Relaxed point defects in InAlP2 (P-4m2)

Each is one defect in a periodic cell, named by the atoms that it adds and removes. Nearby atoms may have rearranged, and its site needn't be the most stable one. Unless it was free, the lattice is the bulk crystal's, which may come from another functional.

Fe in place of one Al atom (Al11FeIn12P24, charge -1, atomic moments summing to 3.5 μB), loosely relaxed in r2SCAN:
48
Lattice="-4.0166 -8.0331 -5.6935 4.0166 -8.0331 5.6935 -8.0331 4.0166 5.6935" pbc="T T T"
Al -6.023 -6.021 -2.858
Al -2.008 -10.039 -2.827
Fe -2.009 -6.025 -2.849
P -2.006 -12.062 -1.551
P -6.029 -8.033 -1.551
P -2.02 -8.019 -1.594
P -2.002 -4.028 -1.596
P -6.033 -4.014 -1.547
In -0.009 -16.036 0.024
In 0 -12.081 0.024
In -8.031 -8.024 0.003
In -3.989 -8.041 -0.021
In -0.031 -8.036 -0.032
In -8.028 -3.985 0.032
In -3.985 -4.014 -0.028
In -0.028 -4 -0.024
P -0.006 -10.034 1.54
P -4.014 -6.025 1.541
P -0.005 -6.022 1.533
P -4.004 -2.009 1.544
P 0.012 -14.062 1.594
P -4.024 -10.043 1.555
P -8.03 -6.025 1.56
P -8.048 -1.998 1.594
P 0.004 -2.007 1.553
Al -2.006 -10.048 2.843
Al -6.017 -6.03 2.848
Al -2.007 -6.027 2.836
Al 1.995 -6.025 2.837
Al -6.024 -2.008 2.826
Al -2 -2.001 2.843
Al -6.027 -10.042 2.859
Al 1.998 -10.045 2.859
P -2.01 -8.034 4.134
P 2.008 -8.025 4.135
P -6.02 -4.017 4.136
P -2.009 -4.017 4.135
P -6.02 -0.002 4.142
P -6.027 -12.047 4.157
P -6.019 -8.035 4.152
In -4.005 -8.057 5.721
In 0.001 -8.03 5.69
In -4.018 -4.017 5.694
In 0 -4.02 5.695
P -4.021 -6.016 7.25
P -4.019 -2.004 7.247
P -0.015 -6.024 7.251
Al -2.018 -6.021 8.554

Fe in place of one Al atom (Al11FeIn12P24, charge +1, atomic moments summing to 3.5 μB), relaxed in r2SCAN:
48
Lattice="-4.0166 -8.0331 -5.6935 4.0166 -8.0331 5.6935 -8.0331 4.0166 5.6935" pbc="T T T"
In -4.004 -8.032 -5.673
Al -6.078 -6.021 -2.818
P -2.017 -8.025 -1.664
P -6.034 -8.043 -1.562
P -2.027 -4.024 -1.646
P -2.002 -12.065 -1.534
P -6.045 -4.005 -1.542
In -4.022 -12.043 0.001
In 0.014 -12.043 0.024
In -4.015 -8.024 -0.036
In -8.041 -4.011 0.04
In -4.02 -4.023 -0.021
P -4.015 -10.025 1.539
P -0.016 -10.022 1.549
P -4.016 -6.031 1.525
P -0.009 -6.028 1.535
P -3.994 -2.014 1.528
P -0.006 -2.027 1.537
P -8.017 -6.033 1.556
P 0.005 -14.058 1.655
P -8.048 -2.011 1.653
Al 2.002 -9.991 2.837
Al -10.036 -6.077 2.809
Al -6.009 -6.035 2.848
Al -2.02 -6.033 2.837
Fe -10.044 -2.005 2.831
Al -2.003 -2.019 2.841
Al -6.016 -10.032 2.857
Al -2.023 -10.035 2.852
Al -5.97 -2.008 2.86
P -6.015 -4.022 4.132
P -2.006 -4.026 4.128
P -6.022 0 4.142
P -6.019 -12.038 4.162
P -6.018 -8.035 4.166
P -2.024 -8.038 4.151
P 2.013 -8.005 4.16
In -4.021 -8.019 5.729
In -0.005 -8.027 5.693
In -8.031 -4.004 5.655
In -4.001 -4.017 5.697
In -8.049 -0.012 5.657
In -4.012 -0.009 5.7
P -0.019 -6.017 7.239
P -4.017 -6.014 7.266
P -4.009 -2.011 7.253
Al -6.023 -2.006 8.526
Al -2.007 -6.017 8.561

Fe in place of one Al atom (Al11FeIn12P24, charge +3, atomic moments summing to 2.1 μB), loosely relaxed in r2SCAN:
48
Lattice="-4.0166 -8.0331 -5.6935 4.0166 -8.0331 5.6935 -8.0331 4.0166 5.6935" pbc="T T T"
Fe -2.018 -6.024 -2.858
Al -6.06 -6.011 -2.785
P -2.034 -7.948 -1.704
P -2.018 -4.099 -1.702
P -6.031 -8.046 -1.579
P -2.014 -12.057 -1.534
P -6.025 -3.986 -1.54
In -8.026 -8.044 0.013
In -4.049 -8.019 -0.001
In -8.051 -4.035 0.02
In -4.036 -4.044 0.014
P -4.003 -10.03 1.528
P -4.011 -6.034 1.543
P -4.022 -2.017 1.525
P -0.031 -2.021 1.541
P -0.024 -10.03 1.551
P -8.02 -6.024 1.566
P -0.019 -6.031 1.558
P 0.094 -14.045 1.687
P -8.142 -1.997 1.711
Al -6.01 -10.029 2.831
Al -10.049 -6.077 2.786
Al -2.033 -2.032 2.85
Al -2.029 -10.02 2.854
Al -6.011 -6.036 2.854
Al -2.028 -6.037 2.868
Al -5.977 -2.02 2.898
P -6.002 -12.029 4.143
P -6.019 -8.044 4.15
P -6.031 -4.032 4.141
P -2.013 -4.027 4.132
P -6.021 0.006 4.128
P -2.011 -8.046 4.168
P 2.012 -8.023 4.162
In -8.014 -7.998 5.675
In -4.031 -7.99 5.694
In 0 -8.024 5.705
In -8.028 -3.99 5.673
In -4 -4.009 5.695
In -0.014 -4.01 5.694
In -8.022 -0.032 5.673
In -7.999 3.987 5.673
P 0.028 -6.014 7.235
P -3.993 -6.02 7.269
P -4.015 -2.01 7.254
Al -6.019 -5.972 8.485
Al -1.969 -6.013 8.547
Al -6.021 -2.008 8.524

Fe in place of one Al atom (Al11FeIn12P24, charge -3, atomic moments summing to 2.4 μB), loosely relaxed in r2SCAN:
48
Lattice="-4.0166 -8.0331 -5.6935 4.0166 -8.0331 5.6935 -8.0331 4.0166 5.6935" pbc="T T T"
Al -5.989 -6.03 -2.897
Al -2.012 -9.992 -2.789
P -2.022 -12.047 -1.574
P -1.994 -7.969 -1.612
P -2.003 -4.079 -1.615
P -6.005 -4.048 -1.567
P -6.008 -8.012 -1.54
In -0.035 -15.997 0.046
In -0.034 -12.109 0.033
In -4.017 -12.047 0.013
In -3.932 -8.052 -0.04
In -0.077 -8.07 -0.022
In -8.035 -8.007 -0.006
In -7.999 -3.977 0.013
In -3.945 -3.99 -0.044
In -0.083 -3.964 -0.029
P -4.015 -6.023 1.524
P -0.006 -6.014 1.512
P 0.039 -14.049 1.608
P 0.005 -10.063 1.562
P -4.034 -10.045 1.581
P -8.035 -6.011 1.565
P -8.008 -2.015 1.565
P -3.991 -2.004 1.578
P 0.014 -1.98 1.568
Al -6.005 -6.028 2.847
Al -2.005 -6.027 2.817
Al 1.978 -6.023 2.838
Fe -9.991 -2.014 2.804
Al -6.028 -1.997 2.821
Al -6.027 -10.054 2.879
Al -2.003 -10.069 2.853
Al 1.992 -10.087 2.906
Al -1.985 -1.982 2.861
P -2.012 -8.031 4.113
P 1.999 -8.03 4.121
P -6.046 -4.01 4.14
P -2.015 -4.017 4.134
P -6.042 -12.057 4.172
P -6.032 -8.032 4.153
P -6.052 0.006 4.151
In -4.006 -8.08 5.721
In -0.005 -8.048 5.695
In -4.032 -4.032 5.695
P -0.038 -6.03 7.25
P -4.022 -2.004 7.247
P -4.043 -6.036 7.253
Al -2.035 -6.016 8.557

Fe in place of one Al atom (Al11FeIn12P24, charge -2, atomic moments summing to 2.7 μB), relaxed in r2SCAN:
48
Lattice="-4.0166 -8.0331 -5.6935 4.0166 -8.0331 5.6935 -8.0331 4.0166 5.6935" pbc="T T T"
Al -6.003 -6.029 -2.896
Al -2.002 -10.014 -2.801
P -2.01 -12.057 -1.566
P -2.002 -7.992 -1.607
P -2.009 -4.058 -1.61
P -6.016 -4.039 -1.565
P -6.02 -8.025 -1.549
In -0.024 -16.009 0.043
In -0.021 -12.097 0.038
In -4.009 -12.048 0.002
In -0.057 -8.062 -0.032
In -8.034 -8.015 0
In -3.953 -8.046 -0.036
In -7.999 -3.959 0.031
In -3.959 -3.994 -0.042
In -0.066 -3.977 -0.032
P -4.019 -6.022 1.531
P -0.002 -6.019 1.513
P 0.035 -14.051 1.598
P -4.03 -10.04 1.567
P 0.008 -10.048 1.557
P -8.03 -6.013 1.558
P -8.066 -2.011 1.605
P -4.003 -2.005 1.563
P 0.023 -1.992 1.56
Al -1.998 -10.06 2.846
Al -2.003 -6.022 2.816
Al 1.985 -6.025 2.835
Fe -10.037 -2.011 2.845
Al -6.043 -2.001 2.808
Al -1.986 -1.992 2.84
Al -6.031 -10.051 2.879
Al 1.997 -10.067 2.896
Al -6.016 -6.03 2.851
P -2.01 -8.027 4.117
P 2.004 -8.023 4.13
P -6.032 -4.01 4.135
P -2.009 -4.013 4.133
P -6.031 -12.057 4.175
P -6.024 -8.035 4.161
P -6.038 -0.002 4.15
In -3.996 -8.092 5.731
In -0.001 -8.037 5.688
In -4.027 -4.03 5.694
P -0.03 -6.027 7.249
P -4.019 -2.007 7.247
P -4.034 -6.034 7.252
Al -2.032 -6.021 8.558

Fe in place of one Al atom (Al11FeIn12P24, atomic moments summing to 4.2 μB), loosely relaxed in r2SCAN:
48
Lattice="-4.0166 -8.0331 -5.6935 4.0166 -8.0331 5.6935 -8.0331 4.0166 5.6935" pbc="T T T"
In -4.011 -8.022 -5.685
Al -2.011 -10.046 -2.853
Al -6.027 -6.021 -2.839
Fe -2.01 -6.025 -2.848
P -2.01 -12.055 -1.553
P -6.029 -8.037 -1.558
P -2.013 -8.018 -1.587
P -2.013 -4.033 -1.586
P -6.031 -4.008 -1.549
In -8.03 -8.033 0.002
In -4.012 -8.031 -0.01
In -8.033 -4.01 0.016
In -4.012 -4.018 -0.006
P -4.016 -10.038 1.546
P -0.008 -10.037 1.547
P -4.013 -6.027 1.546
P -0.007 -6.028 1.544
P -4.018 -2.006 1.546
P -0.009 -2.011 1.548
P 0.022 -14.052 1.589
P -8.031 -6.028 1.556
P -8.061 -2.005 1.588
Al -6.023 -10.037 2.847
Al -2.012 -10.04 2.846
Al 2.005 -10.037 2.842
Al -6.019 -6.029 2.845
Al -2.011 -6.029 2.847
Al 2.003 -6.027 2.838
Al -6.024 -2.009 2.846
Al -2.012 -2.01 2.846
P -6.02 -12.042 4.146
P -6.02 -8.035 4.145
P -2.012 -8.037 4.146
P 2.009 -8.03 4.144
P -6.018 -4.021 4.135
P -2.01 -4.019 4.137
P -6.02 0.002 4.139
In -8.029 -8.04 5.697
In -4.017 -8.034 5.709
In -0.001 -8.026 5.696
In -8.037 -4.017 5.676
In -4.014 -4.013 5.694
In -0.002 -4.017 5.694
In -8.04 -0.001 5.68
P -4.017 -2.006 7.247
P -4.014 -6.015 7.252
P 0 -6.018 7.25
Al -2.006 -6.02 8.549

Fe in place of one Al atom (Al11FeIn12P24, charge +2, atomic moments summing to 2.9 μB), relaxed in r2SCAN:
48
Lattice="-4.0166 -8.0331 -5.6935 4.0166 -8.0331 5.6935 -8.0331 4.0166 5.6935" pbc="T T T"
Al -6.088 -6.008 -2.821
P -2.025 -7.97 -1.667
P -2.024 -4.059 -1.668
P -6.037 -8.031 -1.577
P -6.047 -3.99 -1.551
P -2.011 -12.049 -1.544
In -8.024 -8.034 -0.001
In -4.035 -8.014 -0.036
In -8.049 -4.011 0.024
In -4.036 -4.026 -0.021
P -4.007 -10.016 1.527
P -0.022 -10.015 1.538
P -4.019 -6.026 1.521
P -0.012 -6.02 1.535
P -3.995 -2.008 1.514
P -0.016 -2.015 1.529
P -8.018 -6.018 1.56
P 0.028 -14.038 1.673
P -8.075 -1.982 1.69
Al -6.008 -10.017 2.839
Al -2.027 -10.018 2.848
Al -10.041 -6.058 2.787
Al -6.006 -6.018 2.846
Al -2.028 -6.024 2.837
Fe -10.049 -1.997 2.803
Al -2.015 -2.013 2.84
Al -5.962 -2 2.863
P -6.01 -12.019 4.148
P -2.016 -8.028 4.145
P 2.01 -8.012 4.147
P -6.008 -4.012 4.134
P -2.005 -4.018 4.117
P -6.012 0.012 4.133
P -6.016 -8.025 4.152
In -8.025 -3.984 5.639
In -8.031 -0.016 5.641
In -8.013 -12.055 5.676
In -8.018 -8.002 5.679
In -4.02 -7.991 5.699
In -0.006 -8.017 5.69
In -3.991 -3.994 5.686
In -0.014 -3.997 5.685
P -0.014 -6.004 7.224
P -4.004 -6.001 7.257
P -4.008 -1.997 7.255
Al -6.025 -5.973 8.484
Al -6.023 -1.998 8.51
Al -1.994 -6.007 8.552

One interstitial H atom (Al12HIn12P24, charge +1), loosely relaxed in r2SCAN:
49
Lattice="-4.0166 -8.0331 -5.6935 4.0166 -8.0331 5.6935 -8.0331 4.0166 5.6935" pbc="T T T"
P -3.996 -6.203 -3.951
Al -6.083 -6.092 -2.755
P -2.073 -12.075 -1.629
P -1.985 -4.04 -1.561
P -6.022 -8.102 -1.518
P -1.972 -8.105 -1.521
P -6.006 -4.049 -1.549
In -3.997 -8.064 0.003
In -8.01 -4.042 0.007
In -3.987 -4.034 -0.007
H 0.041 -12.906 1.313
P -3.997 -10.073 1.541
P 0.022 -10.046 1.545
P -3.973 -6.044 1.525
P 0.011 -6.015 1.538
P -3.999 -2.036 1.549
P -0.005 -1.968 1.517
P -8.013 -6.054 1.55
P -8.006 -2.041 1.558
Al -6.008 -10.087 2.811
Al -2.008 -10.086 2.84
Al -1.985 -6.061 2.844
Al -10.051 -6.026 2.79
Al -5.971 -6.025 2.797
Al -5.997 -2.034 2.849
Al -1.997 -2.041 2.84
Al -9.939 -2.075 2.937
P -5.987 -12.069 4.124
P -5.926 -8.055 4.077
P -1.984 -8.077 4.128
P 1.997 -8.066 4.108
P -1.978 -4.053 4.126
P -5.996 -4.047 4.131
P -6.005 -0.024 4.138
In -8.02 -7.628 5.306
In -3.967 -8.062 5.715
In 0.014 -8.071 5.695
In 0 -4.05 5.712
In -7.987 -3.992 5.699
In -3.983 -4.044 5.672
In -8.011 0.015 5.685
In -4.015 -0.036 5.707
P 0.02 -6.062 7.244
P -3.983 -6.044 7.233
P -4.003 -2.047 7.238
Al -5.979 -6.069 8.518
Al -1.985 -6.057 8.538
Al -6.012 -2.06 8.499
In -4.007 -4.016 11.293

One interstitial H atom (Al12HIn12P24, charge -1), loosely relaxed in r2SCAN:
49
Lattice="-4.0166 -8.0331 -5.6935 4.0166 -8.0331 5.6935 -8.0331 4.0166 5.6935" pbc="T T T"
Al -6.034 -5.998 -2.88
P -2.008 -11.896 -1.679
P -2.005 -4.129 -1.69
P -6.018 -8.012 -1.574
P -6.013 -3.999 -1.589
P -2.013 -8.017 -1.369
In -3.96 -12.002 -0.062
In -0.054 -11.996 -0.069
In -3.958 -4.01 -0.081
In -8.019 -8.011 -0.002
In -8.011 -4.005 -0.013
In -4.061 -8 0.06
In 0.037 -7.995 0.062
P -0.072 -14.018 1.471
P 0.003 -10.032 1.545
P -7.963 -6.006 1.531
P 0.009 -5.962 1.549
P -7.961 -1.996 1.516
P -4.005 -2.003 1.51
P -0.065 -2.002 1.482
P -4.029 -10.033 1.559
P -4.012 -5.968 1.562
H -10.049 -3.985 1.711
Al -10.053 -2.378 2.614
Al -10.05 -5.67 2.653
Al -2.004 -10.023 2.829
Al -1.998 -5.99 2.838
Al -5.993 -1.987 2.831
Al -2.015 -1.993 2.821
Al 2.002 -10.08 2.85
Al -6.024 -10.037 2.856
Al -6.001 -5.994 2.86
Al 2.006 -5.945 2.851
P -6.026 -12.044 4.131
P -6.012 -8.015 4.14
P -2.009 -8.007 4.119
P 1.985 -8.013 4.078
P -2.009 -3.986 4.141
P -6.002 0.024 4.126
P -6.02 -3.983 4.155
In -8.084 0.007 5.608
In -4.005 -8.013 5.693
In 0.012 -8.011 5.669
In 3.984 -8.015 5.661
In -4.006 -3.993 5.706
P -4.016 -6.006 7.241
P -0.001 -5.986 7.202
P -4.011 -1.981 7.248
Al -1.997 -6 8.517

One interstitial H atom (Al12HIn12P24, atomic moments summing to 0.4 μB), loosely relaxed in r2SCAN:
49
Lattice="-4.0166 -8.0331 -5.6935 4.0166 -8.0331 5.6935 -8.0331 4.0166 5.6935" pbc="T T T"
P -3.994 -6.177 -4
Al -6.061 -6.076 -2.78
P -2.079 -12.115 -1.616
P -6.017 -8.086 -1.527
P -1.997 -8.082 -1.528
P -6.007 -4.05 -1.539
P -1.979 -4.043 -1.546
In -4.002 -8.054 0.019
In -8.011 -4.06 0.017
In -3.985 -4.043 0.003
H 0.02 -12.992 0.999
P -3.988 -10.083 1.543
P 0.014 -6.028 1.545
P 0.008 -1.984 1.536
P 0.021 -10.046 1.615
P -8.019 -6.067 1.556
P -3.988 -6.04 1.553
P -8.003 -2.05 1.568
P -3.996 -2.036 1.554
Al -5.993 -10.109 2.826
Al -10.037 -6.058 2.84
Al -5.998 -6.064 2.849
Al -1.989 -2.041 2.845
Al -2.002 -10.077 2.861
Al -1.985 -6.052 2.851
Al -9.965 -2.056 2.917
Al -5.993 -2.047 2.861
P -5.988 -12.096 4.133
P -5.904 -8.107 4.086
P -1.982 -8.064 4.145
P 2.022 -8.072 4.125
P -6.002 -4.052 4.148
P -1.989 -4.048 4.143
P -6.012 -0.036 4.145
In -8.011 -7.238 5.093
In -3.975 -8.076 5.721
In 0.028 -8.07 5.692
In 0.013 -4.06 5.706
In -8.01 -4.023 5.716
In -3.995 -4.043 5.686
In -8.009 0.001 5.71
In -4.012 -0.037 5.707
P -3.99 -6.054 7.242
P 0.017 -6.064 7.249
P -3.996 -2.049 7.251
Al -5.986 -6.067 8.54
Al -1.988 -6.072 8.542
Al -6.012 -2.069 8.512
In -3.997 -4.029 11.334

One interstitial Li atom (Al24In24LiP48, charge +1), relaxed in r2SCAN:
97
Lattice="0 8.0331 11.387 8.0331 -12.0497 0 8.0331 12.0497 0" pbc="T T T"
In 4.025 -4.024 -0.001
In 8.034 -4.014 0
In 12.042 -4.024 -0.001
In 4.024 0 0
In 8.034 -0.001 0.001
In 12.043 0 0.001
In 8.034 4.011 0
P 8.032 -10.023 1.534
P 8.033 -6.028 1.549
P 4.03 -2.012 1.543
P 12.035 -2.012 1.543
P 4.03 2.012 1.542
P 8.033 2.005 1.55
P 12.035 2.012 1.542
P 4.016 6.023 1.55
P 12.048 6.023 1.55
P 8.033 10.025 1.536
P 8.033 -2.008 1.55
P 8.032 6.022 1.551
Al 6.021 -6.021 2.842
Al 10.042 -6.021 2.843
Al 6.03 -2.013 2.849
Al 10.033 -2.013 2.849
Al 2.048 2.049 2.845
Al 6.03 2.012 2.849
Al 10.033 2.012 2.849
Al 14.015 2.049 2.845
Al 6.021 6.017 2.844
Al 10.042 6.018 2.844
Al 5.982 10.001 2.847
Al 10.081 10.001 2.846
Li 8.032 12.051 2.839
P 6.027 -4.019 4.14
P 10.042 -4.019 4.141
P 6.027 -0.001 4.136
P 10.04 -0.001 4.136
P 2.012 4.029 4.149
P 6.029 4.016 4.141
P 10.039 4.016 4.141
P 14.055 4.029 4.148
P 6.023 8.019 4.147
P 10.045 8.019 4.147
P 2.026 0.001 4.155
P 14.041 0 4.156
In 8.033 -8.025 5.692
In 8.034 -4.016 5.69
In 4.061 0 5.724
In 8.033 0.001 5.692
In 12.005 0 5.725
In 4.027 4.021 5.693
In 8.034 4.014 5.695
In 12.04 4.021 5.693
In 4.01 8.028 5.693
In 8.034 8.024 5.694
In 12.057 8.028 5.693
In 8.034 12.051 5.776
P 8.032 -6.023 7.242
P 8.032 -2.009 7.238
P 4.017 2.014 7.242
P 8.033 2.005 7.242
P 12.048 2.014 7.243
P 4.021 6.023 7.242
P 8.032 6.021 7.243
P 12.045 6.024 7.242
P 4.02 10.034 7.244
P 12.045 10.034 7.244
P 8.032 10.02 7.259
P 8.033 14.082 7.26
Al 6.024 -2.006 8.53
Al 10.039 -2.006 8.53
Al 6.027 2.013 8.539
Al 10.036 2.014 8.539
Al 2.01 6.019 8.528
Al 6.025 6.023 8.541
Al 10.037 6.023 8.54
Al 14.053 6.019 8.528
Al 6.016 14.058 8.545
Al 10.047 14.058 8.545
Al 6.019 10.038 8.551
Al 10.043 10.038 8.551
P 6.017 -0.002 9.827
P 10.051 -0.002 9.826
P 2.018 4.019 9.834
P 6.028 4.016 9.836
P 10.04 4.017 9.837
P 14.05 4.019 9.834
P 2.032 8.031 9.817
P 6.027 8.029 9.837
P 10.041 8.03 9.837
P 14.036 8.031 9.818
P 6.027 12.051 9.834
P 10.041 12.05 9.834
In 8.034 -4.015 11.3
In 8.034 0.043 11.347
In 4.021 12.057 11.383
In 12.046 12.057 11.383
In 8.034 16.022 11.353

One interstitial Zn atom (Al12In12P24Zn), relaxed in r2SCAN:
49
Lattice="-4.0166 -8.0331 -5.6935 4.0166 -8.0331 5.6935 -8.0331 4.0166 5.6935" pbc="T T T"
Al -6.026 -6.049 -2.86
Al -2.006 -10.047 -2.794
Al -2.003 -6.013 -2.798
P -2.044 -12.075 -1.55
P -5.917 -4.024 -1.61
P -1.997 -3.986 -1.555
P -6.02 -8.036 -1.533
P -2.024 -8.027 -1.475
In -7.87 -4.042 -0.072
In -0.039 -12.059 -0.006
In -8.009 -8.049 0.035
In 0.001 -8.013 0.023
In -3.972 -4.008 0.029
In 0.001 -3.988 0.005
In -4.032 -8.032 0.057
Zn -10.121 -4.011 1.371
P -0.026 -14.077 1.528
P -0.035 -10.049 1.526
P -0.035 -5.993 1.542
P -4.037 -10.06 1.585
P -8.003 -6.039 1.577
P -4.021 -6.008 1.579
P -8.004 -2.03 1.565
P -4.02 -2.004 1.573
P -0.031 -1.976 1.551
Al 1.959 -10.055 2.816
Al -2.013 -10.029 2.838
Al 1.958 -6.006 2.823
Al -6.043 -10.057 2.883
Al -6.015 -6.035 2.881
Al -2.02 -6.011 2.865
Al -6.013 -1.998 2.878
Al -2.021 -2.015 2.868
P -2.06 -8.03 4.142
P 1.814 -8.032 4.056
P -6.049 -12.067 4.177
P -6.044 -8.045 4.17
P -6.03 -4.015 4.161
P -2.025 -4.015 4.168
P -6.009 0.001 4.178
In 3.777 -8.039 5.54
In -4.04 -8.042 5.726
In -0.099 -8.033 5.733
In -4.031 -4.021 5.717
In -0.02 -4.024 5.716
P -4.038 -6.026 7.269
P -0.024 -6.023 7.272
P -4.035 -2.023 7.279
Al -2.031 -6.033 8.571

One interstitial Zn atom (Al24In24P48Zn, charge +2), relaxed in r2SCAN:
97
Lattice="0 8.0331 11.387 8.0331 -12.0497 0 8.0331 12.0497 0" pbc="T T T"
In 4.031 -4.029 0
In 8.032 -4.012 0.004
In 12.034 -4.029 0
In 4.032 0.001 0.002
In 8.032 -0.001 0.004
In 12.031 0.001 0.003
In 8.033 4.012 0.004
P 8.031 -10.024 1.543
P 4.037 -2.013 1.537
P 12.025 -2.013 1.538
P 4.039 2.015 1.536
P 12.023 2.016 1.536
P 8.032 10.036 1.545
P 8.031 -6.036 1.552
P 8.031 -2.007 1.554
P 8.032 2.006 1.551
P 4.015 6.023 1.55
P 8.031 6.03 1.556
P 12.046 6.022 1.55
Al 6.016 -6.019 2.841
Al 10.043 -6.019 2.841
Al 2.079 2.082 2.845
Al 13.982 2.083 2.845
Al 6.016 6.018 2.844
Al 10.043 6.017 2.844
Al 5.949 9.974 2.847
Al 10.111 9.972 2.848
Zn 8.032 12.057 2.846
Al 6.031 -2.02 2.85
Al 10.028 -2.02 2.851
Al 6.034 2.02 2.85
Al 10.027 2.02 2.851
P 6.025 -4.023 4.141
P 10.04 -4.022 4.141
P 2.021 0.002 4.148
P 6.023 0 4.127
P 10.042 0 4.128
P 14.043 0.004 4.148
P 6.03 4.02 4.141
P 10.036 4.019 4.142
P 2.015 4.038 4.158
P 14.05 4.039 4.158
P 6.02 8.014 4.155
P 10.045 8.012 4.155
In 8.032 -8.013 5.69
In 8.032 -4.013 5.688
In 8.033 0.002 5.691
In 4.035 4.027 5.694
In 8.033 4.011 5.697
In 12.031 4.026 5.695
In 4.003 8.027 5.694
In 8.032 8.015 5.696
In 12.061 8.025 5.695
In 4.107 0.002 5.761
In 11.958 0.002 5.76
In 8.032 12.057 5.845
P 8.031 -6.019 7.243
P 8.031 -2.006 7.236
P 4.016 2.022 7.244
P 8.031 2 7.241
P 12.046 2.021 7.245
P 4.024 6.025 7.242
P 8.03 6.016 7.243
P 12.039 6.024 7.243
P 4.022 10.031 7.248
P 12.039 10.03 7.248
P 8.03 10.005 7.269
P 8.031 14.107 7.273
Al 6.024 -2.003 8.525
Al 10.035 -2.004 8.525
Al 6.029 2.019 8.539
Al 10.03 2.017 8.54
Al 2.012 6.017 8.519
Al 6.026 6.022 8.543
Al 10.033 6.021 8.542
Al 14.048 6.018 8.519
Al 6.016 10.04 8.561
Al 10.042 10.039 8.561
Al 6.009 14.06 8.551
Al 10.051 14.06 8.55
P 6.005 -0.002 9.821
P 10.06 -0.003 9.821
P 2.025 4.025 9.834
P 6.03 4.016 9.84
P 10.036 4.015 9.84
P 14.041 4.025 9.834
P 2.049 8.03 9.808
P 6.027 8.029 9.838
P 10.038 8.028 9.837
P 14.014 8.031 9.81
P 6.029 12.056 9.836
P 10.037 12.055 9.835
In 8.032 -4.011 11.233
In 8.032 0.086 11.304
In 8.033 15.984 11.32
In 4.025 12.063 11.383
In 12.04 12.063 11.382

One interstitial Zn atom (Al24In24P48Zn, charge +1, atomic moments summing to 0.5 μB), relaxed in r2SCAN:
97
Lattice="0 8.0331 11.387 8.0331 -12.0497 0 8.0331 12.0497 0" pbc="T T T"
In 8.03 -4.007 0.008
In 4.022 -0.001 0.003
In 8.035 -0.003 0.003
In 12.042 -0.001 0.007
In 8.031 4.011 0
P 8.032 -10.028 1.529
P 4.032 -2.015 1.541
P 12.029 -2.013 1.545
P 4.032 2.017 1.535
P 8.033 2.005 1.548
P 12.03 2.015 1.54
P 4.011 6.023 1.547
P 12.045 6.025 1.549
P 8.031 10.029 1.534
P 8.028 -6.022 1.553
P 8.033 -2.005 1.557
P 8.028 6.019 1.55
Al 6.017 -6.017 2.84
Al 10.039 -6.016 2.841
Al 6.031 2.015 2.845
Al 2.061 2.067 2.842
Al 14.002 2.06 2.847
Al 6.017 6.015 2.839
Al 10.038 6.016 2.84
Al 5.968 9.992 2.85
Al 10.093 9.989 2.847
Zn 8.023 12.051 2.845
Al 6.029 -2.016 2.85
Al 10.031 -2.011 2.855
Al 10.03 2.012 2.851
P 6.025 -4.019 4.14
P 10.04 -4.018 4.143
P 6.024 0.001 4.127
P 10.041 0.001 4.136
P 6.029 4.016 4.136
P 10.036 4.017 4.139
P 14.053 4.035 4.148
P 6.022 8.014 4.147
P 10.043 8.014 4.148
P 2.02 0.005 4.159
P 14.035 0.002 4.169
P 2.012 4.036 4.151
In 8.031 -8.021 5.691
In 8.032 -4.013 5.691
In 4.082 0.002 5.745
In 8.032 0.004 5.69
In 4.03 4.021 5.69
In 8.032 4.015 5.693
In 12.037 4.025 5.69
In 4.01 8.027 5.694
In 8.032 8.021 5.693
In 12.057 8.03 5.693
In 11.981 0.004 5.765
In 8.028 12.056 5.841
P 8.03 -6.021 7.243
P 8.029 -2.006 7.239
P 4.017 2.02 7.246
P 8.029 2.007 7.24
P 4.024 6.021 7.238
P 8.031 6.02 7.244
P 12.038 6.026 7.239
P 12.042 2.034 7.253
P 4.016 10.024 7.252
P 8.026 10.002 7.279
P 12.038 10.03 7.25
P 8.029 14.104 7.283
Al 6.019 -2.003 8.528
Al 10.038 -2.004 8.523
Al 6.025 2.019 8.538
Al 10.033 2.024 8.535
Al 2.015 6.015 8.516
Al 6.024 6.022 8.542
Al 10.035 6.023 8.543
Al 14.045 6.015 8.521
Al 10.053 14.06 8.549
Al 6.01 10.033 8.562
Al 10.042 10.037 8.561
Al 6.005 14.063 8.552
P 6.012 0.004 9.818
P 10.059 0.005 9.805
P 2.031 4.019 9.821
P 6.032 4.017 9.839
P 10.032 4.018 9.841
P 14.039 4.019 9.828
P 2.046 8.029 9.798
P 6.025 8.025 9.843
P 10.043 8.028 9.841
P 14.018 8.028 9.805
P 6.026 12.052 9.832
P 10.041 12.053 9.836
In 8.037 -4.02 11.243
In 8.043 0.07 11.32
In 8.038 16 11.324
In 4.027 4.01 11.383
In 12.039 4.011 11.385
In 4.017 12.061 11.376
In 12.049 12.06 11.382
